Relaxed structures: I41/amd ZrSiO4(110) on I-42d SiO2(101)

3 cells of ZrSiO4(110) on 4 of SiO2(101), with [1-10] along [010]; the film is strained by +4.6% and −2.2% in the plane and −1.8% along its normal. The learned potential PET-MAD placed the film on the substrate, for up to three pairs of terminations. DFT then relaxed up to 6 Å on each side of the interface, with the rest of the substrate held and the rest of the film rigid, and the same atoms of each slab alone.

The strained slab of I41/amd ZrSiO4(110) alone (96 O, 24 Si and 24 Zr atoms), relaxed in r2SCAN+rVV10:
144
Lattice="-9.7713 0 0 -4.8856 -8.7825 0 0 0 32" pbc="T T F"
O -7.672 -7.192 7.035
O -11.308 -6.843 7.037
O -2.787 -4.264 7.035
O -6.422 -3.915 7.037
O -7.672 -1.337 7.035
O -1.537 -0.988 7.037
Si -7.049 -8.481 7.825
Si -11.934 -5.553 7.825
Si -7.049 -2.626 7.825
Zr -11.934 -8.481 8.088
Zr -7.049 -5.554 8.088
Zr -2.163 -2.626 8.088
O -6.046 -7.524 8.757
O -12.938 -6.51 8.757
O -10.931 -4.596 8.757
O -8.053 -3.583 8.757
O -6.046 -1.669 8.757
O -3.167 -0.655 8.757
O -10.394 -8.069 9.439
O -8.591 -5.965 9.438
O -5.508 -5.142 9.439
O -3.705 -3.038 9.438
O -10.394 -2.214 9.439
O -8.591 -0.11 9.438
Si -9.492 -7.017 10.287
Zr -4.606 -7.017 10.254
Zr -9.491 -4.09 10.254
Si -4.606 -4.089 10.287
Si -9.492 -1.162 10.287
Zr -4.606 -1.162 10.254
O -8.618 -8.072 11.137
O -10.365 -5.961 11.137
O -3.732 -5.144 11.137
O -5.48 -3.034 11.137
O -8.618 -2.217 11.137
O -0.594 -0.106 11.137
O -12.804 -7.424 11.693
O -6.179 -6.611 11.693
O -7.918 -4.496 11.693
O -11.065 -3.683 11.693
O -3.032 -1.569 11.693
O -6.179 -0.756 11.693
Si -11.934 -8.481 12.56
Zr -7.049 -8.48 12.559
Zr -11.935 -5.552 12.559
Si -7.048 -5.553 12.56
Zr -7.049 -2.625 12.559
Si -2.163 -2.626 12.56
O -11.047 -7.429 13.415
O -7.934 -6.604 13.417
O -6.162 -4.501 13.415
O -3.049 -3.677 13.417
O -1.276 -1.574 13.415
O -7.934 -0.749 13.417
O -5.492 -8.068 13.997
O -3.72 -5.965 13.998
O -10.378 -5.141 13.997
O -8.606 -3.038 13.998
O -5.492 -2.213 13.997
O -3.72 -0.11 13.998
Zr -9.491 -7.018 14.854
Si -4.607 -7.017 14.853
Si -9.493 -4.09 14.853
Zr -4.605 -4.09 14.854
Zr -9.491 -1.163 14.854
Si -4.607 -1.162 14.853
O -13.496 -8.068 15.712
O -5.49 -5.966 15.711
O -8.61 -5.141 15.712
O -10.376 -3.038 15.711
O -3.724 -2.213 15.712
O -5.49 -0.111 15.711
O -7.931 -7.43 16.291
O -11.052 -6.604 16.29
O -3.046 -4.502 16.291
O -6.166 -3.677 16.29
O -7.931 -1.575 16.291
O -1.281 -0.749 16.29
Zr -11.935 -8.48 17.148
Si -7.048 -8.481 17.149
Si -11.934 -5.553 17.149
Zr -7.049 -5.552 17.148
Si -7.048 -2.626 17.149
Zr -2.163 -2.625 17.148
O -6.162 -7.429 18.004
O -12.82 -6.604 18.006
O -11.047 -4.501 18.004
O -7.934 -3.677 18.006
O -6.162 -1.574 18.004
O -3.049 -0.749 18.006
O -10.378 -8.068 18.586
O -8.606 -5.965 18.587
O -5.492 -5.141 18.586
O -3.72 -3.038 18.587
O -10.378 -2.213 18.586
O -8.606 -0.11 18.587
Si -9.493 -7.017 19.442
Zr -4.605 -7.018 19.443
Zr -9.491 -4.09 19.443
Si -4.607 -4.09 19.442
Si -9.493 -1.162 19.442
Zr -4.605 -1.163 19.443
O -8.624 -8.075 20.309
O -10.361 -5.96 20.31
O -3.738 -5.147 20.309
O -5.475 -3.033 20.31
O -8.624 -2.22 20.309
O -0.59 -0.105 20.31
O -12.806 -7.424 20.865
O -6.177 -6.61 20.865
O -7.92 -4.497 20.865
O -11.062 -3.683 20.865
O -3.034 -1.569 20.865
O -6.177 -0.755 20.865
Si -11.934 -8.481 21.715
Si -7.048 -5.553 21.715
Si -2.163 -2.626 21.715
Zr -7.049 -8.48 21.751
Zr -11.935 -5.553 21.751
Zr -7.049 -2.625 21.751
O -11.029 -7.433 22.567
O -7.956 -6.601 22.566
O -6.143 -4.506 22.567
O -3.07 -3.673 22.566
O -1.257 -1.578 22.567
O -7.955 -0.746 22.566
O -5.616 -7.968 23.247
O -3.602 -6.066 23.243
O -10.501 -5.04 23.247
O -8.488 -3.139 23.243
O -5.616 -2.113 23.247
O -3.602 -0.211 23.243
Zr -9.492 -7.016 23.907
Zr -4.607 -4.088 23.907
Zr -9.492 -1.161 23.907
Si -4.606 -7.017 24.185
Si -9.492 -4.089 24.185
Si -4.606 -1.162 24.185
O -10.097 -8.65 24.982
O -13.767 -8.31 24.978
O -5.211 -5.723 24.982
O -8.881 -5.383 24.978
O -10.096 -2.795 24.982
O -3.996 -2.455 24.978

The interface (176 O, 64 Si and 24 Zr atoms), relaxed in r2SCAN+rVV10:
264
Lattice="-9.7713 0 0 -4.8856 -8.7825 0 0 0 51.84" pbc="T T F"
O -11.681 -6.268 6.535
O -6.796 -6.268 6.535
Si -12.254 -6.561 7.927
Si -7.369 -6.561 7.927
O -13.494 -7.641 8.104
O -8.608 -7.641 8.104
O -11.11 -3.245 8.136
O -6.225 -3.245 8.136
Si -10.04 -2.191 8.59
Si -5.154 -2.191 8.59
O -5.521 -0.689 8.625
O -0.635 -0.689 8.625
O -8.03 -5.207 8.712
O -3.144 -5.207 8.712
O -8.594 -2.635 8.962
O -3.708 -2.635 8.962
Si -9.822 -7.939 9.084
Si -4.936 -7.939 9.084
O -11.121 -7.025 9.073
O -6.236 -7.025 9.073
Si -7.444 -3.815 9.102
Si -2.558 -3.815 9.102
O -14.155 -8.125 10.595
O -9.269 -8.125 10.595
O -11.702 -3.647 10.582
O -6.816 -3.647 10.582
Si -9.771 -8.154 12.129
Si -4.886 -8.154 12.129
Si -7.329 -3.762 12.129
Si -2.443 -3.762 12.129
O -8.55 -4.814 12.198
O -3.664 -4.814 12.198
O -6.107 -0.422 12.198
O -1.221 -0.422 12.198
O -10.299 -6.716 12.636
O -5.413 -6.716 12.636
O -7.856 -2.325 12.636
O -2.97 -2.325 12.636
O -13.435 -8.618 13.074
O -8.55 -8.618 13.074
Si -9.771 -5.279 13.144
Si -4.886 -5.279 13.144
O -10.993 -4.227 13.074
O -6.107 -4.227 13.074
Si -7.329 -0.887 13.144
Si -2.443 -0.887 13.144
O -9.244 -5.357 14.666
O -4.359 -5.357 14.666
O -6.801 -0.966 14.666
O -1.916 -0.966 14.666
Si -9.771 -5.436 16.189
Si -4.886 -5.436 16.189
Si -7.328 -1.044 16.189
Si -2.443 -1.044 16.189
O -10.993 -6.487 16.258
O -6.107 -6.487 16.258
O -8.55 -2.096 16.258
O -3.664 -2.096 16.258
O -12.741 -8.389 16.696
O -7.856 -8.389 16.696
O -10.299 -3.998 16.696
O -5.413 -3.998 16.696
O -8.55 -5.901 17.134
O -3.664 -5.901 17.134
O -6.107 -1.509 17.134
O -1.221 -1.509 17.134
Si -12.214 -6.952 17.204
Si -7.329 -6.952 17.204
Si -9.771 -2.561 17.204
Si -4.886 -2.561 17.204
O -11.687 -7.03 18.726
O -6.801 -7.03 18.726
O -9.244 -2.639 18.726
O -4.359 -2.639 18.726
Si -12.214 -7.109 20.248
Si -7.329 -7.109 20.248
Si -9.771 -2.718 20.248
Si -4.886 -2.718 20.248
O -13.435 -8.16 20.318
O -8.55 -8.16 20.318
O -10.993 -3.769 20.318
O -6.107 -3.769 20.318
O -12.741 -5.672 20.756
O -7.856 -5.672 20.756
O -10.298 -1.28 20.756
O -5.413 -1.28 20.756
Si -4.885 -8.636 21.238
O -10.989 -7.572 21.195
O -6.105 -7.579 21.207
O -8.551 -3.185 21.194
O -3.663 -3.175 21.186
Si -9.772 -8.629 21.3
Si -7.325 -4.229 21.251
Si -2.445 -4.226 21.283
O -6.702 -4.266 22.733
O -9.151 -0.12 22.683
O -11.758 -4.224 22.833
O -9.349 -8.733 22.864
Si -14.023 -8.627 24.244
Si -7.213 -4.122 24.247
O -8.775 -4.481 24.3
O -4.809 -7.142 24.419
Si -2.348 -4.175 24.414
Si -9.142 -8.509 24.461
O -3.865 -4.702 24.618
O -6.951 -2.612 24.742
O -2.731 -0.125 24.818
O -7.63 -0.033 24.771
O -9.372 -6.987 24.858
O -2.239 -2.674 25.014
O -10.021 -0.945 25.024
O -6.409 -5.216 25.135
Si -4.898 -5.769 25.244
O -11.095 -5.111 25.209
Si -9.529 -5.464 25.368
O -5.218 -0.712 25.355
Si -6.758 -1.196 25.45
Si -1.764 -1.218 25.474
O -4.619 -6.154 26.798
O -8.892 -5.136 26.807
O -11.879 -7.09 27.022
O -7.275 -1.34 27.042
O -1.737 -1.131 27.135
O -7.628 -7.392 27.388
O -2.88 -4.367 27.355
O -6.191 -3.804 27.399
Si -12.932 -5.934 27.544
Zr -7.343 -5.453 28.041
Si -7.032 -8.614 28.231
Si -6.894 -2.607 28.172
Zr -11.88 -8.361 28.56
Zr -2.167 -2.971 28.599
O -8.063 -3.415 28.959
O -5.884 -7.92 29.109
O -13.03 -6.567 29.061
O -6.085 -1.548 29.111
O -3.12 -0.81 29.103
O -10.912 -4.463 29.256
O -10.279 -7.962 29.671
O -8.514 -5.896 29.726
O -5.63 -5.231 29.719
O -10.383 -2.086 29.731
O -3.822 -3.12 29.758
O -8.473 -0.174 29.795
Zr -4.692 -7.045 30.577
Si -9.403 -6.939 30.597
Si -4.749 -4.181 30.59
Zr -9.479 -4.025 30.557
Zr -4.576 -1.176 30.6
Si -9.465 -1.139 30.639
O -8.571 -8.067 31.406
O -5.55 -3.039 31.421
O -10.302 -5.95 31.483
O -3.821 -5.171 31.465
O -8.615 -2.216 31.481
O -0.523 -0.104 31.55
O -12.788 -7.416 31.995
O -6.206 -6.631 32.024
O -7.905 -4.489 32.023
O -11.074 -3.675 32.014
O -3.044 -1.575 32.012
O -6.159 -0.731 32.003
Si -11.938 -8.479 32.883
Zr -7.053 -8.478 32.882
Zr -11.938 -5.551 32.882
Si -7.052 -5.552 32.883
Zr -7.053 -2.623 32.882
Si -2.166 -2.624 32.883
O -11.051 -7.428 33.738
O -7.938 -6.603 33.74
O -6.166 -4.5 33.738
O -3.053 -3.675 33.74
O -1.28 -1.573 33.738
O -7.938 -0.748 33.74
O -5.496 -8.067 34.32
O -3.724 -5.964 34.322
O -10.382 -5.139 34.32
O -8.609 -3.036 34.322
O -5.496 -2.212 34.32
O -3.724 -0.109 34.322
Zr -9.494 -7.016 35.177
Si -4.611 -7.016 35.177
Si -9.496 -4.088 35.177
Zr -4.609 -4.089 35.177
Zr -9.494 -1.161 35.177
Si -4.611 -1.161 35.177
O -13.499 -8.067 36.036
O -5.494 -5.964 36.035
O -8.614 -5.139 36.036
O -10.38 -3.037 36.035
O -3.728 -2.212 36.036
O -5.494 -0.109 36.035
O -7.935 -7.428 36.615
O -11.056 -6.603 36.613
O -3.05 -4.501 36.615
O -6.17 -3.675 36.613
O -7.935 -1.573 36.615
O -1.284 -0.748 36.613
Zr -11.938 -8.478 37.471
Si -7.052 -8.479 37.472
Si -11.938 -5.552 37.472
Zr -7.053 -5.551 37.471
Si -7.052 -2.624 37.472
Zr -2.167 -2.623 37.471
O -6.166 -7.428 38.327
O -12.824 -6.603 38.329
O -11.051 -4.5 38.327
O -7.938 -3.675 38.329
O -6.166 -1.573 38.327
O -3.053 -0.748 38.329
O -10.382 -8.067 38.91
O -8.61 -5.964 38.911
O -5.496 -5.139 38.91
O -3.724 -3.036 38.911
O -10.382 -2.212 38.91
O -8.61 -0.109 38.911
Si -9.496 -7.016 39.766
Zr -4.609 -7.016 39.766
Zr -9.494 -4.089 39.766
Si -4.611 -4.088 39.766
Si -9.496 -1.161 39.766
Zr -4.609 -1.161 39.766
O -8.627 -8.073 40.633
O -10.365 -5.959 40.633
O -3.742 -5.146 40.633
O -5.479 -3.031 40.633
O -8.627 -2.218 40.633
O -0.594 -0.104 40.633
O -12.809 -7.423 41.188
O -6.181 -6.609 41.189
O -7.924 -4.495 41.188
O -11.066 -3.681 41.189
O -3.038 -1.568 41.188
O -6.181 -0.754 41.189
Si -11.938 -8.479 42.038
Si -7.052 -5.552 42.038
Si -2.166 -2.624 42.038
Zr -7.053 -8.479 42.074
Zr -11.939 -5.551 42.074
Zr -7.053 -2.624 42.074
O -11.032 -7.432 42.891
O -7.959 -6.599 42.889
O -6.147 -4.504 42.891
O -3.074 -3.672 42.889
O -1.261 -1.577 42.891
O -7.959 -0.744 42.889
O -5.62 -7.966 43.571
O -3.606 -6.065 43.566
O -10.505 -5.039 43.571
O -8.492 -3.137 43.566
O -5.62 -2.111 43.571
O -3.606 -0.21 43.566
Zr -9.496 -7.014 44.231
Zr -4.61 -4.087 44.231
Zr -9.496 -1.159 44.231
Si -4.61 -7.015 44.508
Si -9.496 -4.088 44.508
Si -4.61 -1.16 44.508
O -10.1 -8.649 45.305
O -13.771 -8.309 45.301
O -5.215 -5.721 45.305
O -8.885 -5.381 45.301
O -10.1 -2.794 45.305
O -3.999 -2.454 45.301
